Relaxed point defects in Mg2ZrHfO6 (R3)

Each is one defect in a periodic cell, named by the atoms that it adds and removes. Nearby atoms may have rearranged, and its site needn't be the most stable one. Unless it was free, the lattice is the bulk crystal's, which may come from another functional.

F in place of one O atom (FHf8Mg16O47Zr8, charge -1), loosely relaxed in r2SCAN:
80
Lattice="-5.2751 -9.1367 0 -10.5501 0 0 -5.2751 -3.0456 -9.4837" pbc="T T T"
Mg -21.084 -12.175 -9.469
Hf -18.454 -10.654 -8.897
Hf -15.828 -6.066 -8.851
Hf -10.557 -6.086 -8.894
Hf -13.158 -10.648 -8.833
O -12.427 -8.917 -8.06
O -14.986 -10.795 -7.966
O -9.695 -10.818 -8.028
O -17.681 -9.013 -7.989
O -14.802 -7.566 -7.969
O -9.52 -7.588 -7.994
O -12.365 -6.195 -7.986
O -7.105 -6.249 -7.986
O -15.063 -4.421 -7.974
O -9.773 -4.441 -7.985
O -6.88 -3.057 -8.017
O -12.137 -3.006 -7.995
Mg -10.578 -9.146 -7.198
Mg -15.824 -9.12 -7.124
Mg -7.905 -4.576 -7.126
Mg -13.215 -4.534 -7.126
Zr -13.168 -7.6 -6.497
Zr -7.935 -7.625 -6.49
Zr -10.557 -3.044 -6.488
Zr -5.304 -2.96 -6.46
O -16.593 -10.509 -5.587
O -8.952 -9.163 -5.601
O -14.26 -9.097 -5.605
O -16.647 -7.766 -5.6
O -11.346 -7.733 -5.614
O -8.728 -5.966 -5.61
O -13.972 -5.932 -5.61
O -6.385 -4.572 -5.619
O -11.603 -4.547 -5.594
O -13.959 -3.177 -5.61
O -8.72 -3.196 -5.584
Mg -5.286 -6.068 -4.77
Mg -13.229 -10.648 -4.745
Mg -10.568 -6.098 -4.732
Mg -13.153 -1.518 -4.689
F -5.709 -2.256 -4.509
Hf -10.55 -9.194 -4.2
Hf -15.822 -9.11 -4.123
Hf -13.195 -4.55 -4.145
Hf -7.93 -4.603 -4.132
O -12.36 -9.353 -3.285
O -15.033 -7.467 -3.253
O -9.811 -7.516 -3.265
O -9.761 -4.74 -3.256
O -4.462 -4.694 -3.255
O -7.035 -9.264 -3.198
O -12.177 -6.061 -3.248
O -6.88 -6.087 -3.241
O -12.413 -2.925 -3.222
O -9.524 -1.477 -3.235
O -4.104 -1.348 -3.116
O -7.321 -3.069 -3.032
Mg -5.293 -2.983 -2.488
Mg -13.179 -7.634 -2.415
Mg -7.937 -7.628 -2.377
Mg -10.551 -3.048 -2.386
Zr -10.557 -6.096 -1.758
Zr -5.273 -6.074 -1.751
Zr -7.935 -1.542 -1.718
Zr -2.62 -1.507 -1.687
O -13.969 -8.97 -0.882
O -11.602 -7.616 -0.882
O -8.729 -6.257 -0.868
O -13.982 -6.236 -0.87
O -11.325 -4.423 -0.854
O -11.306 -1.675 -0.857
O -6.067 -1.668 -0.876
O -8.664 -8.964 -0.809
O -6.315 -7.572 -0.83
O -6.046 -4.42 -0.849
O -8.989 -3.03 -0.816
O -3.68 -3.032 -0.842
Mg -10.533 -9.126 -0.005
Mg -13.18 -4.566 -0.002
Mg -7.926 -4.564 -0.02

F in place of one O atom (FHf8Mg16O47Zr8, charge -3), loosely relaxed in r2SCAN:
80
Lattice="-5.2751 -9.1367 0 -10.5501 0 0 -5.2751 -3.0456 -9.4837" pbc="T T T"
Mg -10.627 -12.16 -9.455
Mg -13.173 -7.632 -9.475
Mg -7.937 -7.63 -9.482
Hf -18.462 -10.688 -8.922
Hf -15.83 -6.075 -8.875
Hf -10.563 -6.12 -8.887
Hf -13.435 -10.681 -8.83
O -9.718 -10.81 -7.997
O -17.782 -8.997 -8
O -12.422 -8.943 -7.994
O -9.531 -7.625 -7.994
O -12.39 -6.207 -8.023
O -7.093 -6.241 -7.973
O -15.051 -4.448 -7.971
O -12.17 -3.039 -8.029
O -6.879 -3.018 -7.968
O -14.801 -7.541 -7.947
O -9.778 -4.675 -7.872
Mg -15.892 -9.11 -7.277
Mg -10.581 -9.16 -7.167
Mg -7.912 -4.566 -7.102
Mg -13.144 -4.54 -7.104
F -14.13 -10.459 -6.852
Zr -10.401 -2.943 -6.694
Zr -13.144 -7.581 -6.482
Zr -7.94 -7.619 -6.476
Zr -5.301 -3.053 -6.501
O -16.545 -10.403 -5.655
O -11.344 -10.501 -5.616
O -8.961 -9.149 -5.59
O -16.641 -7.742 -5.615
O -11.305 -7.748 -5.582
O -13.968 -5.893 -5.618
O -6.317 -4.573 -5.584
O -11.607 -4.531 -5.615
O -13.991 -3.165 -5.614
O -8.686 -6.012 -5.518
O -8.7 -3.334 -5.532
O -14.113 -8.808 -5.262
Mg -18.407 -10.667 -4.779
Mg -13.232 -10.653 -4.823
Mg -15.803 -6.08 -4.72
Mg -10.556 -6.036 -4.675
Hf -15.834 -9.122 -4.153
Hf -13.143 -4.56 -4.167
Hf -10.543 -9.137 -4.131
Hf -7.926 -4.589 -4.089
O -7.108 -9.292 -3.253
O -6.85 -6.1 -3.258
O -4.433 -4.728 -3.254
O -12.388 -2.909 -3.259
O -9.526 -1.51 -3.261
O -12.345 -9.327 -3.233
O -15.095 -7.476 -3.188
O -9.787 -7.542 -3.173
O -12.149 -6.04 -3.224
O -9.698 -4.76 -3.158
O -7.134 -2.936 -3.225
O -4.249 -1.515 -3.248
Mg -13.205 -7.602 -2.464
Mg -7.896 -7.624 -2.366
Mg -10.545 -3.089 -2.397
Mg -5.268 -3.083 -2.397
Zr -7.92 -1.516 -1.758
Zr -2.646 -1.531 -1.765
Zr -5.321 -6.134 -1.714
Zr -10.525 -6.179 -1.552
O -11.765 -7.748 -1.002
O -8.568 -6.233 -0.956
O -14.057 -9.04 -0.855
O -8.702 -9.03 -0.891
O -14.013 -6.258 -0.862
O -6.081 -4.431 -0.899
O -3.701 -3.077 -0.887
O -8.977 -3.037 -0.858
O -11.367 -1.689 -0.853
O -6.078 -1.695 -0.869
O -6.364 -7.627 -0.84
O -11.344 -4.427 -0.827
Mg -10.578 -9.137 -0.059

F in place of one O atom (FHf8Mg16O47Zr8, charge -2, atomic moments summing to 0.7 μB), loosely relaxed in r2SCAN:
80
Lattice="-5.2751 -9.1367 0 -10.5501 0 0 -5.2751 -3.0456 -9.4837" pbc="T T T"
Mg -15.809 -3.047 -9.46
Hf -18.467 -10.653 -8.898
Hf -15.819 -6.053 -8.851
Hf -10.561 -6.09 -8.893
Hf -13.152 -10.651 -8.805
O -12.416 -8.897 -8.073
O -6.879 -3.087 -8.079
O -14.994 -10.799 -7.96
O -9.708 -10.781 -8.045
O -17.672 -9.009 -7.999
O -14.796 -7.568 -7.976
O -9.518 -7.586 -7.99
O -12.368 -6.183 -7.983
O -7.1 -6.233 -8.005
O -15.063 -4.42 -7.983
O -9.778 -4.444 -7.991
O -12.153 -3.011 -7.998
Mg -10.578 -9.131 -7.184
Mg -15.822 -9.118 -7.123
Mg -7.897 -4.566 -7.119
Mg -13.252 -4.522 -7.114
Zr -13.164 -7.604 -6.5
Zr -7.92 -7.612 -6.491
Zr -10.579 -3.056 -6.489
Zr -5.362 -2.867 -6.447
O -16.599 -10.512 -5.584
O -14.271 -9.091 -5.617
O -16.626 -7.762 -5.604
O -11.34 -7.745 -5.623
O -8.739 -5.969 -5.617
O -13.976 -5.945 -5.609
O -11.607 -4.568 -5.593
O -6.406 -4.588 -5.595
O -13.947 -3.19 -5.581
O -8.773 -3.231 -5.576
O -8.87 -9.099 -5.538
Mg -13.226 -10.664 -4.817
Mg -5.286 -6.061 -4.773
Mg -10.566 -6.122 -4.723
Mg -13.154 -1.523 -4.678
F -5.654 -2.304 -4.398
Hf -10.554 -9.263 -4.245
Hf -15.816 -9.112 -4.128
Hf -7.925 -4.613 -4.138
Hf -13.201 -4.54 -4.149
O -12.371 -9.366 -3.289
O -9.826 -7.524 -3.267
O -9.766 -4.754 -3.254
O -9.521 -1.487 -3.253
O -7.007 -9.266 -3.175
O -15.028 -7.474 -3.246
O -12.184 -6.07 -3.25
O -6.885 -6.105 -3.232
O -4.461 -4.707 -3.245
O -12.402 -2.931 -3.206
O -4.066 -1.325 -3.093
O -7.337 -3.093 -3.018
Mg -5.286 -2.99 -2.479
Mg -13.17 -7.64 -2.419
Mg -7.959 -7.645 -2.379
Mg -10.54 -3.062 -2.382
Zr -10.556 -6.113 -1.77
Zr -5.279 -6.084 -1.748
Zr -7.931 -1.541 -1.744
Zr -2.612 -1.507 -1.67
O -13.974 -8.972 -0.885
O -11.61 -7.625 -0.878
O -8.732 -6.268 -0.86
O -13.981 -6.234 -0.87
O -11.321 -4.429 -0.861
O -11.285 -1.678 -0.871
O -6.068 -1.674 -0.882
O -8.664 -8.966 -0.796
O -6.312 -7.572 -0.822
O -6.045 -4.423 -0.848
O -8.984 -3.032 -0.823
O -3.681 -3.037 -0.838
Mg -10.534 -9.129 -0.007
Mg -13.169 -4.566 -0.003
Mg -7.931 -4.567 -0.03

F in place of one O atom (FHf8Mg16O47Zr8, atomic moments summing to 0.8 μB), loosely relaxed in r2SCAN:
80
Lattice="-5.2751 -9.1367 0 -10.5501 0 0 -5.2751 -3.0456 -9.4837" pbc="T T T"
Mg -15.833 -12.168 -9.476
Mg -13.192 -7.612 -9.473
Mg -7.918 -7.611 -9.471
Hf -18.469 -10.651 -8.883
Hf -13.195 -10.665 -8.869
Hf -15.833 -6.079 -8.86
Hf -10.549 -6.077 -8.881
O -14.937 -4.449 -8.08
O -15.003 -10.807 -7.972
O -9.73 -10.774 -8.036
O -17.69 -9.003 -7.983
O -12.407 -9.038 -7.951
O -14.791 -7.583 -7.973
O -9.504 -7.569 -7.989
O -12.348 -6.264 -7.971
O -7.09 -6.24 -7.953
O -9.772 -4.441 -7.977
O -12.142 -3.01 -7.993
O -6.879 -3.012 -7.982
Mg -10.518 -9.11 -7.183
Mg -15.84 -9.136 -7.131
Mg -13.139 -4.58 -7.139
Mg -7.913 -4.564 -7.1
Zr -5.218 -3.142 -6.571
Zr -13.206 -7.624 -6.474
Zr -7.926 -7.606 -6.475
Zr -10.558 -3.039 -6.479
O -16.63 -10.514 -5.592
F -11.485 -10.51 -5.556
O -9.049 -9.158 -5.605
O -14.26 -9.134 -5.587
O -16.639 -7.79 -5.596
O -11.363 -7.817 -5.585
O -13.983 -5.961 -5.592
O -8.74 -5.955 -5.584
O -11.607 -4.565 -5.611
O -6.393 -4.621 -5.554
O -13.952 -3.241 -5.591
O -8.733 -3.195 -5.583
Mg -2.676 -1.539 -4.757
Mg -10.573 -6.072 -4.738
Mg -5.299 -6.1 -4.729
Mg -8.012 -1.53 -4.663
Hf -15.863 -9.13 -4.127
Hf -10.525 -9.057 -4.075
Hf -13.201 -4.565 -4.137
Hf -7.905 -4.583 -4.13
O -12.361 -9.299 -3.257
O -12.142 -6.073 -3.25
O -4.27 -1.497 -3.261
O -7.124 -9.282 -3.242
O -15.066 -7.493 -3.238
O -9.756 -7.479 -3.207
O -6.883 -6.07 -3.213
O -9.743 -4.722 -3.23
O -4.457 -4.724 -3.232
O -12.426 -2.922 -3.229
O -7.159 -2.907 -3.241
O -9.539 -1.481 -3.219
Mg -13.191 -7.618 -2.399
Mg -7.902 -7.603 -2.353
Mg -10.559 -3.044 -2.385
Mg -5.295 -3.046 -2.402
Zr -10.561 -6.059 -1.72
Zr -5.273 -6.083 -1.732
Zr -7.922 -1.53 -1.715
Zr -2.645 -1.526 -1.742
O -13.964 -8.97 -0.895
O -8.703 -8.991 -0.855
O -11.601 -7.597 -0.871
O -6.34 -7.6 -0.86
O -13.982 -6.236 -0.866
O -6.063 -4.417 -0.852
O -8.97 -3.046 -0.863
O -3.697 -3.03 -0.857
O -6.078 -1.674 -0.854
O -8.725 -6.244 -0.84
O -11.341 -4.402 -0.843
O -11.363 -1.674 -0.85
Mg -15.813 -9.118 -0.039

F in place of one O atom (FHf19Mg38O113Zr19, charge +1), loosely relaxed in r2SCAN:
190
Lattice="7.9126 10.6595 4.7418 13.1877 -1.5228 -4.7418 -5.2751 12.1822 -4.7418" pbc="T T T"
O 8.724 9.231 -7.982
O 6.328 10.686 -7.974
O 8.724 12.024 -7.96
Mg 7.944 13.75 -7.193
Mg 5.262 9.135 -7.132
Mg 10.618 9.103 -7.128
Zr 7.987 10.514 -6.585
Zr 10.55 6.078 -6.478
Zr 2.632 10.658 -6.48
Zr 10.55 15.222 -6.477
O 12.409 3.189 -5.591
O 9.499 4.574 -5.589
O 7.119 5.926 -5.591
O 12.386 5.934 -5.597
O 4.503 7.766 -5.597
O 9.774 7.763 -5.604
O 1.586 9.145 -5.597
O 6.871 9.146 -5.601
O 12.134 9.15 -5.597
O -0.8 10.5 -5.594
O 4.48 10.503 -5.599
O 9.748 10.5 -5.599
O 1.858 12.326 -5.59
F 7.055 12.275 -5.593
O 12.399 12.33 -5.593
O 4.223 13.703 -5.587
O 9.43 13.687 -5.618
O 7.112 15.012 -5.588
O 12.376 15.061 -5.59
O 9.763 16.883 -5.589
O 12.129 18.279 -5.593
Mg 10.556 3.04 -4.734
Mg 2.643 7.613 -4.735
Mg 7.921 7.6 -4.723
Mg 13.193 7.616 -4.738
Mg -0.003 12.179 -4.735
Mg 5.193 12.17 -4.673
Mg 10.539 12.18 -4.743
Mg 13.175 16.742 -4.735
Mg 7.905 16.764 -4.746
Hf 15.815 18.229 -4.161
Hf 10.544 -0.007 -4.136
Hf 7.915 4.559 -4.125
Hf 13.188 4.583 -4.141
Hf 0.012 9.137 -4.132
Hf 5.276 9.128 -4.127
Hf 10.557 9.127 -4.123
Hf -2.635 13.697 -4.133
Hf 2.618 13.712 -4.127
Hf 13.189 13.699 -4.124
Hf 7.956 13.784 -4.069
Hf 10.549 18.274 -4.128
O 6.05 10.795 -3.26
O 8.931 12.211 -3.265
O 6.117 13.54 -3.265
O 8.741 -0.157 -3.233
O 6.045 1.641 -3.236
O 11.339 1.616 -3.211
O 3.675 3.075 -3.232
O 8.96 3.063 -3.231
O 14.236 3.094 -3.247
O 6.105 4.411 -3.232
O 11.388 4.399 -3.227
O 3.416 6.213 -3.237
O 8.69 6.206 -3.233
O 13.964 6.215 -3.236
O 1.044 7.644 -3.238
O 6.318 7.642 -3.237
O 11.587 7.637 -3.238
O -1.799 8.967 -3.24
O 3.471 8.988 -3.236
O 8.742 8.978 -3.24
O 14.014 8.985 -3.238
O 0.774 10.783 -3.234
O 11.318 10.784 -3.243
O 16.602 10.778 -3.235
O -1.6 12.207 -3.232
O 3.669 12.221 -3.228
O 14.224 12.211 -3.232
O 16.658 13.547 -3.238
O 0.816 13.556 -3.232
O 11.362 13.557 -3.248
O -1.878 15.339 -3.225
O 3.414 15.347 -3.236
O 13.96 15.349 -3.234
O 8.722 15.366 -3.219
O 1.039 16.776 -3.235
O 6.329 16.768 -3.248
O 11.594 16.786 -3.232
O 16.863 16.77 -3.239
O 3.466 18.114 -3.236
O 8.738 18.118 -3.234
O 14.019 18.122 -3.233
O 11.322 19.917 -3.236
Mg 7.907 1.515 -2.388
Mg 0.005 6.093 -2.391
Mg 5.278 6.088 -2.385
Mg 10.553 6.082 -2.386
Mg 15.824 6.087 -2.386
Mg 2.637 10.66 -2.383
Mg 7.911 10.656 -2.398
Mg 13.186 10.657 -2.388
Mg -0.007 15.231 -2.384
Mg 5.281 15.223 -2.395
Mg 10.58 15.237 -2.364
Mg 15.826 15.216 -2.385
Mg 7.915 19.8 -2.391
Zr 5.274 3.042 -1.736
Zr 10.538 3.039 -1.734
Zr 0 3.051 -1.747
Zr 2.641 7.612 -1.735
Zr 7.915 7.61 -1.73
Zr 13.189 7.616 -1.737
Zr 18.458 7.606 -1.742
Zr 0.01 12.188 -1.729
Zr 5.278 12.176 -1.72
Zr 10.552 12.179 -1.738
Zr 15.828 12.176 -1.735
Zr 2.642 16.738 -1.74
Zr 13.198 16.75 -1.731
Zr 7.911 16.775 -1.716
Zr 5.28 21.313 -1.742
O 7.115 2.883 -0.853
O 1.585 6.103 -0.857
O 6.856 6.101 -0.85
O 12.131 6.099 -0.859
O 9.751 7.448 -0.851
O 15.02 7.448 -0.852
O 1.862 9.285 -0.855
O 7.131 9.285 -0.861
O 12.405 9.282 -0.857
O 4.227 10.669 -0.854
O 9.493 10.671 -0.863
O 14.769 10.67 -0.853
O 20.041 10.677 -0.86
O 7.117 12.027 -0.861
O 12.38 12.025 -0.856
O 15.049 13.847 -0.85
O 4.5 13.852 -0.862
O 9.772 13.854 -0.859
O 1.578 15.237 -0.852
O 6.865 15.237 -0.867
O 4.479 16.589 -0.859
O 1.851 18.412 -0.854
O 7.128 18.426 -0.855
O 4.22 19.802 -0.859
O 1.837 21.153 -0.854
O 1.853 0.14 -0.849
O 4.215 1.535 -0.846
O 1.826 2.881 -0.844
O 4.495 4.709 -0.848
O 9.774 4.705 -0.846
O 4.474 7.45 -0.85
O 17.686 9.274 -0.849
O 1.84 12.024 -0.85
O 17.664 12.019 -0.844
O 12.137 15.242 -0.849
O 9.752 16.593 -0.85
Mg 2.637 4.566 0.004
Mg 7.912 4.569 0.005
Mg 5.278 9.131 0.007
Mg 10.55 9.135 0.002
Mg 15.822 9.132 0.003
Mg 2.64 13.705 0.009
Mg 7.918 13.706 0.006
Mg 13.19 13.703 0.007
Mg 5.279 18.27 0.007
Hf 5.273 6.086 0.615
Hf 10.552 6.089 0.615
Hf 2.639 10.657 0.615
Hf 7.914 10.658 0.608
Hf 13.185 10.657 0.609
Hf 5.278 15.227 0.609
Hf 10.554 15.228 0.618
O 3.464 5.926 1.522
O 6.05 7.73 1.506
O 11.327 7.73 1.505
O 3.675 9.164 1.506
O 8.952 9.168 1.501
O 14.226 9.168 1.506
O 6.107 10.503 1.506
O 11.376 10.505 1.507
O 8.687 12.301 1.503
O 6.312 13.734 1.499
O 8.741 15.077 1.504
O 6.053 16.868 1.503
Mg 7.917 7.613 2.338
Mg 5.279 12.178 2.351
Mg 10.548 12.18 2.354
Mg 7.899 10.668 4.681

F in place of one O atom (FHf8Mg16O47Zr8, charge +1), loosely relaxed in HSE06:
80
Lattice="-5.2751 -9.1367 0 -10.5501 0 0 -5.2751 -3.0456 -9.4837" pbc="T T T"
Mg -15.824 -12.174 -9.48
Mg -13.176 -7.613 -9.48
Mg -7.932 -7.612 -9.482
Hf -18.461 -10.66 -8.882
Hf -13.193 -10.662 -8.874
Hf -15.839 -6.124 -8.898
Hf -10.545 -6.073 -8.895
O -14.996 -10.814 -7.969
O -9.731 -10.819 -7.953
O -17.709 -9.018 -7.964
O -14.784 -7.582 -7.971
O -9.493 -7.551 -7.984
O -12.34 -6.275 -7.968
O -7.074 -6.249 -7.957
O -15.022 -4.472 -7.976
O -9.789 -4.439 -7.971
O -12.149 -3.007 -7.974
O -6.856 -3.009 -7.967
O -12.409 -9.04 -7.943
Mg -10.519 -9.084 -7.195
Mg -15.834 -9.139 -7.13
Mg -13.119 -4.599 -7.131
Mg -7.928 -4.566 -7.133
Zr -5.205 -3.187 -6.592
Zr -13.201 -7.625 -6.482
Zr -7.913 -7.612 -6.486
Zr -10.55 -3.03 -6.488
F -11.397 -10.57 -5.586
O -16.608 -10.513 -5.589
O -14.247 -9.122 -5.584
O -9.033 -9.133 -5.609
O -16.645 -7.775 -5.591
O -11.364 -7.829 -5.579
O -13.954 -5.951 -5.594
O -8.688 -5.954 -5.586
O -11.608 -4.54 -5.599
O -6.323 -4.539 -5.598
O -14.006 -3.21 -5.595
O -8.724 -3.204 -5.59
Mg -7.93 -10.661 -4.751
Mg -10.559 -6.066 -4.754
Mg -5.273 -6.094 -4.732
Mg -8.003 -1.527 -4.675
Hf -15.849 -9.123 -4.134
Hf -10.511 -9.047 -4.068
Hf -13.186 -4.571 -4.13
Hf -7.917 -4.57 -4.133
O -12.344 -9.303 -3.255
O -4.257 -1.479 -3.258
O -7.104 -9.285 -3.236
O -15.064 -7.491 -3.229
O -9.752 -7.473 -3.206
O -12.134 -6.06 -3.237
O -6.868 -6.042 -3.231
O -9.721 -4.721 -3.224
O -4.441 -4.724 -3.234
O -12.429 -2.92 -3.234
O -7.155 -2.908 -3.247
O -9.523 -1.467 -3.217
Mg -13.192 -7.615 -2.397
Mg -7.884 -7.596 -2.363
Mg -10.555 -3.033 -2.406
Mg -5.281 -3.04 -2.407
Zr -2.644 -1.521 -1.752
Zr -10.55 -6.074 -1.728
Zr -5.269 -6.075 -1.75
Zr -7.912 -1.526 -1.731
O -13.961 -8.996 -0.851
O -11.603 -7.584 -0.853
O -6.335 -7.574 -0.854
O -6.046 -4.421 -0.853
O -3.694 -3.017 -0.862
O -6.088 -1.675 -0.854
O -8.682 -8.996 -0.848
O -14.003 -6.255 -0.844
O -8.727 -6.249 -0.834
O -11.336 -4.423 -0.842
O -8.968 -3.023 -0.849
O -11.37 -1.686 -0.847
Mg -5.29 -9.12 -0.066

F in place of one O atom (FHf8Mg16O47Zr8, charge -1), relaxed in HSE06:
80
Lattice="-5.2751 -9.1367 0 -10.5501 0 0 -5.2751 -3.0456 -9.4837" pbc="T T T"
Mg -21.085 -12.174 -9.465
Hf -18.457 -10.654 -8.901
Hf -15.829 -6.066 -8.859
Hf -10.556 -6.088 -8.904
Hf -13.16 -10.649 -8.843
O -12.44 -8.922 -8.052
O -14.982 -10.801 -7.963
O -9.689 -10.83 -8.011
O -17.692 -9.015 -7.984
O -14.8 -7.556 -7.963
O -9.52 -7.583 -7.987
O -7.099 -6.255 -7.98
O -12.358 -6.203 -7.982
O -15.072 -4.424 -7.965
O -9.781 -4.444 -7.98
O -12.134 -2.998 -7.99
O -6.873 -3.036 -7.993
Mg -10.582 -9.15 -7.199
Mg -15.824 -9.119 -7.13
Mg -7.904 -4.574 -7.13
Mg -13.215 -4.535 -7.132
Zr -13.169 -7.598 -6.506
Zr -7.936 -7.624 -6.5
Zr -10.555 -3.045 -6.499
Zr -5.298 -2.966 -6.454
O -16.581 -10.516 -5.586
O -14.262 -9.077 -5.605
O -8.944 -9.146 -5.59
O -16.659 -7.77 -5.598
O -11.361 -7.739 -5.606
O -8.72 -5.974 -5.607
O -13.962 -5.936 -5.605
O -6.384 -4.563 -5.618
O -11.601 -4.533 -5.591
O -13.963 -3.183 -5.608
O -8.734 -3.201 -5.58
Mg -13.238 -10.642 -4.758
Mg -5.286 -6.069 -4.777
Mg -10.571 -6.1 -4.738
Mg -13.149 -1.517 -4.696
F -5.691 -2.264 -4.51
Hf -10.551 -9.194 -4.206
Hf -13.193 -4.551 -4.15
Hf -15.821 -9.108 -4.135
Hf -7.932 -4.603 -4.142
O -12.356 -9.364 -3.285
O -9.822 -7.519 -3.261
O -9.757 -4.748 -3.251
O -4.455 -4.702 -3.25
O -7.026 -9.27 -3.193
O -15.04 -7.47 -3.246
O -12.175 -6.054 -3.24
O -6.878 -6.078 -3.236
O -12.418 -2.926 -3.217
O -9.522 -1.467 -3.231
O -4.101 -1.333 -3.116
O -7.329 -3.064 -3.041
Mg -5.292 -2.981 -2.501
Mg -13.178 -7.636 -2.419
Mg -7.939 -7.627 -2.383
Mg -10.55 -3.048 -2.388
Zr -10.557 -6.097 -1.766
Zr -5.274 -6.075 -1.759
Zr -7.934 -1.543 -1.728
Zr -2.619 -1.507 -1.697
O -13.96 -8.98 -0.876
O -11.603 -7.605 -0.877
O -8.74 -6.264 -0.865
O -13.994 -6.242 -0.864
O -11.316 -4.432 -0.851
O -11.316 -1.678 -0.85
O -6.077 -1.674 -0.876
O -8.653 -8.971 -0.805
O -6.313 -7.562 -0.827
O -6.036 -4.427 -0.849
O -8.986 -3.016 -0.811
O -3.678 -3.018 -0.84
Mg -10.533 -9.127 -0.013
Mg -13.18 -4.565 -0.009
Mg -7.925 -4.566 -0.028

F in place of one O atom (FHf8Mg16O47Zr8, charge -2, atomic moments summing to 0.7 μB), relaxed in HSE06:
80
Lattice="-5.2751 -9.1367 0 -10.5501 0 0 -5.2751 -3.0456 -9.4837" pbc="T T T"
Mg -15.813 -3.047 -9.455
Hf -18.472 -10.653 -8.903
Hf -15.82 -6.058 -8.859
Hf -10.56 -6.088 -8.903
Hf -13.156 -10.65 -8.823
O -12.431 -8.903 -8.067
O -6.878 -3.064 -8.055
O -14.987 -10.806 -7.957
O -9.71 -10.792 -8.031
O -17.688 -9.016 -7.99
O -14.795 -7.56 -7.97
O -9.519 -7.577 -7.984
O -12.36 -6.191 -7.978
O -7.095 -6.244 -7.994
O -15.069 -4.431 -7.981
O -9.784 -4.444 -7.987
O -12.151 -3.001 -7.992
Mg -10.584 -9.131 -7.189
Mg -15.824 -9.12 -7.131
Mg -7.893 -4.566 -7.12
Mg -13.254 -4.52 -7.116
Zr -13.166 -7.597 -6.51
Zr -7.922 -7.611 -6.498
Zr -10.577 -3.059 -6.497
Zr -5.348 -2.884 -6.438
O -16.584 -10.519 -5.584
O -14.271 -9.071 -5.618
O -16.641 -7.767 -5.601
O -11.356 -7.75 -5.617
O -8.731 -5.98 -5.609
O -13.968 -5.949 -5.602
O -11.599 -4.556 -5.59
O -6.409 -4.589 -5.588
O -13.939 -3.196 -5.571
O -8.785 -3.235 -5.571
O -8.873 -9.087 -5.535
Mg -13.221 -10.656 -4.841
Mg -5.286 -6.063 -4.777
Mg -10.569 -6.125 -4.726
Mg -13.148 -1.523 -4.688
F -5.644 -2.3 -4.399
Hf -10.557 -9.258 -4.244
Hf -13.197 -4.538 -4.155
Hf -15.813 -9.112 -4.137
Hf -7.926 -4.613 -4.144
O -12.361 -9.373 -3.288
O -9.836 -7.527 -3.26
O -6.998 -9.27 -3.171
O -15.035 -7.478 -3.24
O -12.181 -6.064 -3.241
O -6.882 -6.095 -3.224
O -9.764 -4.762 -3.248
O -4.453 -4.716 -3.24
O -12.407 -2.931 -3.2
O -9.516 -1.478 -3.249
O -4.062 -1.309 -3.098
O -7.344 -3.092 -3.02
Mg -5.282 -2.988 -2.493
Mg -13.169 -7.642 -2.423
Mg -7.959 -7.643 -2.386
Mg -10.541 -3.062 -2.384
Zr -10.558 -6.113 -1.78
Zr -5.278 -6.087 -1.757
Zr -7.933 -1.543 -1.754
Zr -2.609 -1.505 -1.684
O -13.966 -8.982 -0.879
O -11.611 -7.612 -0.873
O -8.744 -6.272 -0.862
O -13.992 -6.239 -0.866
O -11.313 -4.44 -0.857
O -11.297 -1.684 -0.863
O -6.076 -1.677 -0.884
O -8.657 -8.971 -0.798
O -6.313 -7.563 -0.821
O -6.033 -4.43 -0.847
O -8.982 -3.019 -0.818
O -3.678 -3.021 -0.837
Mg -10.535 -9.128 -0.015
Mg -13.17 -4.564 -0.009
Mg -7.931 -4.569 -0.038

F in place of one O atom (FHf8Mg16O47Zr8, charge -3), loosely relaxed in HSE06:
80
Lattice="-5.2751 -9.1367 0 -10.5501 0 0 -5.2751 -3.0456 -9.4837" pbc="T T T"
Mg -15.808 -3.061 -9.463
Hf -18.468 -10.65 -8.912
Hf -10.556 -6.082 -8.902
Hf -15.809 -6.041 -8.863
Hf -13.117 -10.646 -8.737
O -12.402 -8.83 -8.122
O -6.848 -3.124 -8.1
O -9.707 -10.78 -8.048
O -17.683 -9.011 -7.993
O -14.793 -7.554 -7.975
O -9.508 -7.566 -7.982
O -12.352 -6.164 -7.978
O -7.084 -6.223 -8.011
O -15.057 -4.42 -7.986
O -9.782 -4.435 -7.981
O -12.156 -2.993 -7.983
O -14.988 -10.803 -7.945
Mg -10.577 -9.121 -7.205
Mg -15.829 -9.107 -7.132
Mg -7.876 -4.563 -7.117
Mg -13.267 -4.516 -7.111
Zr -13.157 -7.606 -6.531
Zr -7.902 -7.582 -6.491
Zr -10.581 -3.06 -6.491
Zr -5.379 -2.786 -6.434
O -16.601 -10.515 -5.585
O -14.308 -9.04 -5.622
O -11.345 -7.765 -5.63
O -16.615 -7.742 -5.605
O -13.956 -5.96 -5.607
O -8.74 -5.945 -5.625
O -11.599 -4.56 -5.588
O -6.414 -4.563 -5.579
O -13.959 -3.212 -5.568
O -8.8 -3.227 -5.546
O -8.764 -8.96 -5.424
Mg -13.232 -10.617 -4.934
Mg -5.277 -6.042 -4.787
Mg -10.561 -6.149 -4.718
Mg -2.632 -1.526 -4.713
F -5.855 -2.289 -4.393
Hf -10.552 -9.323 -4.323
Hf -13.194 -4.538 -4.158
Hf -15.83 -9.108 -4.136
Hf -7.927 -4.619 -4.134
O -12.399 -9.389 -3.305
O -9.532 -1.483 -3.26
O -7.006 -9.271 -3.152
O -15.034 -7.485 -3.23
O -9.827 -7.519 -3.243
O -12.186 -6.071 -3.246
O -6.882 -6.108 -3.221
O -9.772 -4.764 -3.25
O -4.456 -4.719 -3.248
O -12.4 -2.938 -3.207
O -4.084 -1.391 -3.147
O -7.357 -3.18 -2.914
Mg -5.295 -3.005 -2.485
Mg -13.156 -7.654 -2.437
Mg -7.967 -7.642 -2.355
Mg -10.544 -3.069 -2.377
Zr -10.54 -6.133 -1.787
Zr -5.277 -6.097 -1.754
Zr -7.924 -1.53 -1.791
Zr -2.618 -1.498 -1.698
O -13.964 -8.979 -0.881
O -11.611 -7.62 -0.871
O -13.986 -6.232 -0.869
O -11.304 -4.445 -0.86
O -11.306 -1.691 -0.881
O -6.072 -1.668 -0.883
O -8.646 -8.983 -0.781
O -6.303 -7.557 -0.799
O -8.744 -6.276 -0.841
O -6.007 -4.429 -0.845
O -8.991 -2.996 -0.815
O -3.673 -3.018 -0.835
Mg -7.931 -4.556 -0.076
Mg -10.52 -9.121 -0.011
Mg -13.155 -4.557 -0.006
